Relaxed structures: I41md NbAs(001) on Cmcm Gd3NbO7(111)

10 cells of NbAs(001) on 2 of Gd3NbO7(111), with [1-10] along [11-2]; the film is strained by +3.9% and +0.5% in the plane and −1.8% along its normal. The learned potential PET-MAD placed the film on the substrate, for up to three pairs of terminations. DFT then relaxed up to 6 Å on each side of the interface, with the rest of the substrate held and the rest of the film rigid, and the same atoms of each slab alone.

The interface (40 As, 48 Gd, 56 Nb and 112 O atoms), relaxed in r2SCAN+rVV10:
256
Lattice="-2.1691 9.66 0 -12.8975 0 0 0 0 43.2" pbc="T T F"
O -9.277 1.809 6.911
O -2.829 1.809 6.911
O -10.159 8.841 7.452
O -3.71 8.841 7.452
Gd -14.425 9.311 7.519
Gd -7.976 9.311 7.519
Gd -9.899 4.01 7.665
Gd -3.451 4.01 7.665
O -10.898 5.966 7.749
O -4.449 5.966 7.749
O -11.851 3.537 8.047
O -5.402 3.537 8.047
Nb -8.747 0.695 8.316
Nb -2.298 0.695 8.316
O -14.18 7.467 8.44
O -7.731 7.467 8.44
O -6.892 1.175 8.669
O -0.443 1.175 8.669
Gd -12.856 5.505 8.704
Gd -6.407 5.505 8.704
O -10.691 0.277 8.843
O -4.242 0.277 8.843
O -8.789 5.046 9.338
O -2.34 5.046 9.338
Gd -9.868 7.157 9.286
Gd -3.419 7.157 9.286
O -9.319 2.471 9.409
O -2.87 2.471 9.409
Gd -11.695 2.243 9.784
Gd -5.246 2.243 9.784
O -10.739 9.208 10.12
O -4.29 9.208 10.12
O -11.908 6.582 10.32
O -5.459 6.582 10.32
O -13.157 3.836 10.418
O -6.708 3.836 10.418
Nb -8.659 3.626 10.822
Nb -2.21 3.626 10.822
Gd -12.819 8.597 10.886
Gd -6.37 8.597 10.886
O -10.537 3.67 11.377
O -4.089 3.67 11.377
O -8.848 7.599 11.434
O -2.399 7.599 11.434
O -11.903 0.812 11.483
O -5.455 0.812 11.483
Gd -7.496 0.114 12.058
Gd -1.048 0.114 12.058
Gd -12.117 5.188 12.066
Gd -5.668 5.188 12.066
O -8.387 2.248 12.159
O -1.938 2.248 12.159
O -8.077 4.911 12.303
O -1.628 4.911 12.303
O -11.784 9.474 12.632
O -5.336 9.474 12.632
O -13.189 7.087 12.977
O -6.74 7.087 12.977
Gd -10.787 1.794 13.171
Gd -4.338 1.794 13.171
Nb -8.647 6.624 13.171
Nb -2.198 6.624 13.171
O -10.554 6.161 13.364
O -4.105 6.161 13.364
O -11.959 3.773 13.709
O -5.51 3.773 13.709
O -9.217 8.337 14.039
O -2.769 8.337 14.039
O -13.152 1.293 14.17
O -6.703 1.293 14.17
Gd -7.643 3.392 14.181
Gd -1.194 3.392 14.181
Gd -11.639 8.083 14.353
Gd -5.19 8.083 14.353
O -8.422 5.587 14.833
O -1.973 5.587 14.833
O -9.671 2.76 14.963
O -3.222 2.76 14.963
O -13.189 9.637 15.039
O -6.74 9.637 15.039
Gd -10.787 4.715 15.532
Gd -4.338 4.715 15.532
Nb -8.647 9.545 15.532
Nb -2.198 9.545 15.532
O -10.554 9.453 16.026
O -4.105 9.453 16.026
O -11.903 6.67 16.101
O -5.455 6.67 16.101
O -13.152 3.843 16.231
O -6.703 3.843 16.231
Gd -9.935 1.347 16.712
Gd -3.487 1.347 16.712
Gd -13.931 6.038 16.883
Gd -7.483 6.038 16.883
O -8.422 8.137 16.894
O -1.973 8.137 16.894
O -12.357 1.093 17.025
O -5.908 1.093 17.025
O -9.615 5.657 17.355
O -3.167 5.657 17.355
O -11.02 3.269 17.7
O -4.571 3.269 17.7
Nb -12.927 2.806 17.893
Nb -6.478 2.806 17.893
Gd -10.787 7.636 17.893
Gd -4.338 7.636 17.893
O -8.385 2.343 18.087
O -1.936 2.343 18.087
O -11.959 9.616 18.432
O -5.51 9.616 18.432
O -13.497 4.519 18.762
O -7.048 4.519 18.762
O -13.152 7.135 18.893
O -6.703 7.135 18.893
Gd -14.091 9.234 18.904
Gd -7.643 9.234 18.904
Gd -9.47 4.265 19.076
Gd -3.021 4.265 19.076
O -12.701 1.769 19.556
O -6.253 1.769 19.556
O -9.671 8.602 19.686
O -3.222 8.602 19.686
O -11.02 5.819 19.761
O -4.571 5.819 19.761
Gd -8.571 0.946 20.145
Gd -2.181 0.903 20.243
Nb -12.939 5.714 20.32
Nb -6.471 5.777 20.273
O -9.71 2.844 20.765
O -3.298 2.817 20.781
O -8.406 5.608 20.797
O -1.946 5.593 20.751
O -4.524 0.005 20.992
O -10.829 0.055 20.971
Gd -10.029 7.147 21.449
Gd -3.512 7.193 21.377
Gd -5.308 2.153 21.619
Gd -11.743 2.272 21.581
O -6.294 4.27 21.568
O -12.63 4.382 21.723
O -12.47 7.043 21.697
O -5.899 6.901 21.769
O -7.522 1.783 22.141
O -0.995 1.893 22.051
O -4.536 9.111 22.323
Gd -8.54 3.873 22.45
Nb -12.882 8.724 22.612
Gd -2.183 3.771 22.663
O -8.273 8.101 22.68
O -1.918 8.198 22.738
Nb -6.423 8.743 22.724
O -10.988 8.936 22.663
O -3.358 5.825 23.108
O -9.902 5.809 23.239
O -4.363 3.389 23.272
O -11.475 0.742 23.366
O -10.59 3.243 23.536
Gd -5.451 5.279 23.506
O -4.785 0.706 23.561
Gd -0.953 0.546 23.772
Gd -7.235 0.403 23.882
Gd -11.803 5.253 24.296
O -2.527 2.03 24.45
O -7.447 4.572 24.413
O -6.029 7.44 24.384
O -1.202 4.779 24.645
Gd -8.349 6.638 24.605
Gd -2.164 6.916 24.572
O -12.835 7.481 24.588
Nb -10.703 1.889 24.873
O -6.329 2.257 24.959
Nb -4.349 2.351 24.984
O -9.132 0.753 25.082
O -3.661 8.563 25.28
O -8.316 8.765 25.302
O -12.556 1.451 25.523
As -4.441 4.799 26.334
Nb -5.046 7.398 26.337
Nb -7.109 3.678 26.361
Nb -1.64 4.549 26.645
Nb -12.778 7.578 26.749
Nb -2.836 9.567 26.973
Nb -8.706 1.101 27.06
Nb -11.836 2.739 27.108
Nb -9.878 5.787 27.156
Nb -8.03 8.626 27.151
As -7.298 6.144 27.596
As -2.393 7.037 27.658
As -11.115 0.251 27.815
As -6.246 1.496 27.831
As -1.343 2.265 27.842
Nb -3.833 2.808 27.842
As -9.373 3.397 27.788
As -12.336 5.224 27.763
As -10.5 8.224 27.805
As -5.591 9.44 27.767
Nb -3.42 5.629 29.61
Nb -6.402 7.675 29.656
Nb -14.389 8.544 29.698
Nb -2.319 0.845 29.821
Nb -10.299 1.855 29.752
Nb -13.293 3.756 29.777
Nb -8.343 4.792 29.751
Nb -11.379 6.682 29.767
Nb -9.464 9.64 29.78
Nb -5.455 2.801 29.969
As -5.863 5.272 30.637
As -3.96 8.059 30.633
As -4.819 0.355 30.718
As -12.742 1.331 30.694
As -7.911 2.352 30.693
As -2.932 3.284 30.658
As -10.827 4.274 30.696
As -13.883 6.156 30.667
As -8.884 7.19 30.663
As -11.933 9.08 30.702
Nb -11.26 0.391 32.611
Nb -6.318 1.357 32.611
Nb -1.376 2.323 32.611
Nb -9.331 3.289 32.611
Nb -4.389 4.255 32.611
Nb -12.344 5.221 32.611
Nb -7.402 6.187 32.611
Nb -2.46 7.153 32.611
Nb -10.416 8.119 32.611
Nb -5.473 9.085 32.611
As -8.789 0.874 33.563
As -3.847 1.84 33.563
As -11.802 2.806 33.563
As -6.86 3.772 33.563
As -1.918 4.738 33.563
As -9.873 5.704 33.563
As -4.931 6.67 33.563
As -12.887 7.636 33.563
As -7.945 8.602 33.563
As -3.003 9.568 33.563
Nb -4.815 0.396 35.557
Nb -12.77 1.362 35.557
Nb -7.828 2.328 35.557
Nb -2.886 3.294 35.557
Nb -10.841 4.26 35.557
Nb -5.899 5.226 35.557
Nb -13.855 6.192 35.557
Nb -8.912 7.158 35.557
Nb -3.97 8.124 35.557
Nb -11.926 9.09 35.557
As -2.345 0.879 36.453
As -10.301 1.845 36.453
As -5.359 2.811 36.453
As -13.314 3.777 36.453
As -8.372 4.743 36.453
As -3.43 5.709 36.453
As -11.386 6.675 36.453
As -6.443 7.641 36.453
As -14.399 8.607 36.453
As -9.457 9.573 36.453

The strained slab of I41md NbAs(001) alone (40 As and 40 Nb atoms), relaxed in r2SCAN+rVV10:
80
Lattice="-2.1691 9.66 0 -12.8975 0 0 0 0 22.4" pbc="T T F"
As -5.41 2.719 6.449
As -8.422 4.651 6.45
As -6.494 7.549 6.45
As -9.507 9.481 6.45
As -2.396 0.787 6.45
As -10.351 1.753 6.45
As -13.365 3.685 6.451
As -3.481 5.617 6.451
As -11.436 6.583 6.451
As -14.45 8.515 6.451
Nb -4.872 0.3 7.409
Nb -12.827 1.266 7.409
Nb -7.884 2.232 7.409
Nb -2.944 3.198 7.409
Nb -10.898 4.164 7.409
Nb -5.957 5.13 7.409
Nb -13.912 6.096 7.41
Nb -8.969 7.062 7.409
Nb -4.029 8.028 7.409
Nb -11.982 8.994 7.409
Nb -2.384 0.799 9.215
Nb -10.34 1.765 9.215
Nb -5.397 2.731 9.214
Nb -13.353 3.697 9.215
Nb -8.411 4.663 9.215
Nb -3.468 5.629 9.215
Nb -11.425 6.595 9.215
Nb -6.481 7.561 9.215
Nb -14.437 8.527 9.216
Nb -9.496 9.493 9.214
As -4.857 0.314 10.12
As -12.813 1.28 10.12
As -7.871 2.246 10.12
As -2.929 3.212 10.12
As -10.884 4.178 10.12
As -5.942 5.144 10.12
As -13.897 6.11 10.121
As -8.955 7.076 10.12
As -4.013 8.042 10.12
As -11.969 9.008 10.12
Nb -11.307 0.313 12.016
Nb -6.365 1.278 12.016
Nb -1.423 2.244 12.016
Nb -9.378 3.211 12.016
Nb -4.436 4.176 12.016
Nb -12.391 5.143 12.016
Nb -7.449 6.109 12.016
Nb -2.507 7.074 12.016
Nb -10.463 8.04 12.016
Nb -5.52 9.007 12.016
As -8.836 0.796 12.968
As -3.894 1.762 12.968
As -11.849 2.728 12.968
As -6.907 3.694 12.968
As -1.965 4.66 12.968
As -9.92 5.626 12.968
As -4.978 6.592 12.968
As -12.934 7.558 12.968
As -7.992 8.524 12.968
As -3.049 9.49 12.968
Nb -4.862 0.318 14.962
Nb -12.817 1.284 14.962
Nb -7.875 2.25 14.962
Nb -2.933 3.216 14.962
Nb -10.888 4.182 14.962
Nb -5.946 5.148 14.962
Nb -13.901 6.114 14.962
Nb -8.959 7.08 14.962
Nb -4.017 8.046 14.962
Nb -11.973 9.012 14.962
As -2.392 0.8 15.858
As -10.348 1.766 15.858
As -5.406 2.732 15.858
As -13.361 3.698 15.858
As -8.419 4.664 15.858
As -3.477 5.63 15.858
As -11.432 6.596 15.858
As -6.49 7.562 15.858
As -14.446 8.528 15.858
As -9.504 9.494 15.858

The interface (40 As, 48 Gd, 56 Nb and 112 O atoms), relaxed in r2SCAN+rVV10:
256
Lattice="-2.1691 9.66 0 -12.8975 0 0 0 0 43.2" pbc="T T F"
O -13.444 3.801 6.76
O -6.995 3.801 6.76
O -10.168 4.228 7.1
O -3.719 4.228 7.1
O -12.196 6.841 7.178
O -5.747 6.841 7.178
Nb -8.525 3.713 7.695
Nb -2.076 3.713 7.695
Gd -13.167 8.419 8.039
Gd -6.718 8.419 8.039
Gd -11.942 5.072 8.152
Gd -5.493 5.072 8.152
O -11.944 0.798 8.337
O -5.496 0.798 8.337
O -8.904 7.755 8.278
O -2.455 7.755 8.278
O -8.633 2.256 8.885
O -2.185 2.256 8.885
Gd -7.432 0.259 9.038
Gd -0.984 0.259 9.038
O -7.95 4.942 9.022
O -1.501 4.942 9.022
O -11.695 9.41 9.339
O -5.247 9.41 9.339
Nb -8.755 6.655 9.823
Nb -2.306 6.655 9.823
Gd -10.86 1.689 9.997
Gd -4.411 1.689 9.997
O -13.359 7.234 9.966
O -6.911 7.234 9.966
O -11.905 3.709 10.142
O -5.456 3.709 10.142
O -10.626 6.145 10.059
O -4.177 6.145 10.059
O -9.29 8.348 10.782
O -2.841 8.348 10.782
O -6.781 1.331 10.927
O -0.332 1.331 10.927
Gd -7.545 3.485 10.92
Gd -1.096 3.485 10.92
Gd -11.653 8.065 11.096
Gd -5.204 8.065 11.096
O -8.504 5.534 11.553
O -2.055 5.534 11.553
O -11.023 0.033 11.714
O -4.574 0.033 11.714
O -9.625 2.782 11.69
O -3.176 2.782 11.69
Gd -10.667 4.775 12.11
Gd -4.218 4.775 12.11
Nb -8.669 9.53 12.259
Nb -2.22 9.53 12.259
O -10.554 9.453 12.715
O -4.105 9.453 12.715
O -11.903 6.67 12.79
O -5.455 6.67 12.79
O -13.152 3.843 12.92
O -6.703 3.843 12.92
Gd -9.935 1.347 13.4
Gd -3.487 1.347 13.4
Gd -13.931 6.038 13.572
Gd -7.483 6.038 13.572
O -8.422 8.137 13.583
O -1.973 8.137 13.583
O -12.357 1.093 13.714
O -5.908 1.093 13.714
O -9.615 5.657 14.044
O -3.167 5.657 14.044
O -11.02 3.269 14.389
O -4.571 3.269 14.389
Nb -12.927 2.806 14.583
Nb -6.478 2.806 14.583
Gd -10.787 7.636 14.583
Gd -4.338 7.636 14.583
O -8.385 2.343 14.776
O -1.936 2.343 14.776
O -11.959 9.616 15.121
O -5.51 9.616 15.121
O -13.497 4.519 15.451
O -7.048 4.519 15.451
O -13.152 7.135 15.582
O -6.703 7.135 15.582
Gd -14.091 9.234 15.593
Gd -7.643 9.234 15.593
Gd -9.47 4.265 15.765
Gd -3.021 4.265 15.765
O -12.701 1.769 16.245
O -6.253 1.769 16.245
O -9.671 8.602 16.375
O -3.222 8.602 16.375
O -11.02 5.819 16.45
O -4.571 5.819 16.45
Gd -8.618 0.897 16.944
Gd -2.169 0.897 16.944
Nb -12.927 5.727 16.944
Nb -6.478 5.727 16.944
O -8.385 5.635 17.438
O -1.936 5.635 17.438
O -9.734 2.852 17.513
O -3.285 2.852 17.513
O -10.983 0.025 17.643
O -4.534 0.025 17.643
Gd -9.935 7.189 18.123
Gd -3.486 7.189 18.123
Gd -11.762 2.22 18.295
Gd -5.314 2.22 18.295
O -12.701 4.319 18.306
O -6.253 4.319 18.306
O -12.357 6.935 18.437
O -5.908 6.935 18.437
O -7.446 1.839 18.767
O -0.998 1.839 18.767
O -11.02 9.111 19.112
O -4.571 9.111 19.112
Gd -8.618 3.818 19.305
Gd -2.169 3.818 19.305
Nb -12.927 8.648 19.305
Nb -6.478 8.648 19.305
O -8.385 8.185 19.499
O -1.936 8.185 19.499
O -9.789 5.798 19.844
O -3.341 5.798 19.844
O -11.317 0.729 20.159
O -4.852 0.691 20.241
O -10.967 3.372 20.281
Gd -11.944 5.475 20.31
Gd -5.45 5.451 20.447
Gd -7.252 0.417 20.513
Gd -0.85 0.434 20.453
O -4.579 3.304 20.468
O -13.911 4.721 21.044
O -7.502 4.733 20.965
O -12.718 7.699 21.003
O -6.339 7.605 21.097
O -8.863 1.923 21.162
O -2.435 1.939 21.261
Gd -8.677 6.715 21.484
Nb -10.773 2.016 21.658
Gd -2.144 6.724 21.655
Nb -4.321 1.931 21.819
O -12.682 1.784 22.091
O -10.933 6.181 22.231
O -3.276 8.706 22.212
O -6.238 1.691 22.316
O -4.315 6.102 22.369
O -9.522 8.691 22.353
Gd -7.779 3.333 22.662
Gd -1.277 3.366 22.818
O -10.561 0.656 23.128
O -10.234 3.276 23.057
Gd -11.692 8.268 23.105
O -4.133 0.347 23.212
Gd -5.166 8.032 23.193
O -8.764 5.402 23.315
O -3.606 2.996 23.398
O -5.977 4.365 23.434
O -2.252 5.289 23.51
O -13.879 7.692 23.571
Gd -12.722 0.021 23.794
Nb -10.753 5.227 23.914
O -12.516 4.464 23.986
Nb -4.248 4.937 23.992
Gd -6.395 0.048 24.199
O -0.726 2.008 24.673
O -11.484 6.747 24.762
O -8.57 0.037 24.883
Gd -2.893 1.311 24.938
O -5.253 6.453 24.865
Gd -9.819 2.051 24.996
O -7.696 2.891 24.981
Gd -7.385 5.441 25.019
O -7.97 7.684 25.009
O -3.897 8.99 24.973
Gd -13.738 6.097 25.067
O -9.904 4.527 25.534
O -3.339 4.82 25.732
Nb -12.934 2.441 26.484
As -11.535 0.071 26.634
Nb -6.988 2.751 26.907
Nb -10.996 9.348 26.888
Nb -4.971 5.739 26.979
Nb -8.119 7.864 27.019
Nb -3.321 8.837 26.97
Nb -2.512 3.829 27.29
Nb -10.571 4.232 27.414
Nb -4.252 1.018 27.455
As -13.033 4.757 27.825
As -7.563 5.277 27.845
As -9.306 2.111 27.869
As -10.459 6.989 27.873
As -5.706 8.164 27.896
As -6.663 0.421 28.022
As -1.761 1.428 28.028
As -2.695 6.566 28.024
As -4.87 3.419 28.135
Nb -13.059 7.704 28.112
Nb -10.567 0.877 29.782
Nb -8.631 3.755 29.85
Nb -0.72 2.978 29.887
Nb -11.662 5.745 29.916
Nb -6.727 6.691 29.86
Nb -9.789 8.576 29.916
Nb -5.69 1.865 30.023
Nb -3.683 4.85 29.96
Nb -4.809 9.612 29.951
Nb -1.919 7.735 30.162
As -0.15 0.54 30.823
As -11.116 3.312 30.778
As -9.19 6.189 30.85
As -12.269 8.18 30.808
As -8.177 1.367 30.86
As -3.176 2.394 30.88
As -6.199 4.311 30.867
As -1.246 5.291 30.912
As -4.361 7.201 30.88
As -7.302 9.092 30.859
Nb -6.631 0.435 32.782
Nb -1.689 1.401 32.782
Nb -9.644 2.367 32.782
Nb -4.702 3.333 32.782
Nb -12.658 4.299 32.782
Nb -7.715 5.265 32.782
Nb -2.773 6.231 32.782
Nb -10.729 7.197 32.782
Nb -5.787 8.163 32.782
Nb -13.742 9.129 32.782
As -4.16 0.918 33.735
As -12.115 1.884 33.735
As -7.173 2.85 33.735
As -2.231 3.816 33.735
As -10.187 4.782 33.735
As -5.245 5.748 33.735
As -13.2 6.714 33.735
As -8.258 7.68 33.735
As -3.316 8.646 33.735
As -11.271 9.612 33.735
Nb -0.186 0.44 35.728
Nb -8.141 1.406 35.728
Nb -3.199 2.372 35.728
Nb -11.154 3.338 35.728
Nb -6.212 4.304 35.728
Nb -1.27 5.27 35.728
Nb -9.226 6.236 35.728
Nb -4.284 7.202 35.728
Nb -12.239 8.168 35.728
Nb -7.297 9.134 35.728
As -10.614 0.923 36.625
As -5.672 1.889 36.625
As -0.73 2.855 36.625
As -8.685 3.821 36.625
As -3.743 4.787 36.625
As -11.699 5.753 36.625
As -6.757 6.719 36.625
As -1.814 7.685 36.625
As -9.77 8.651 36.625
As -4.828 9.617 36.625
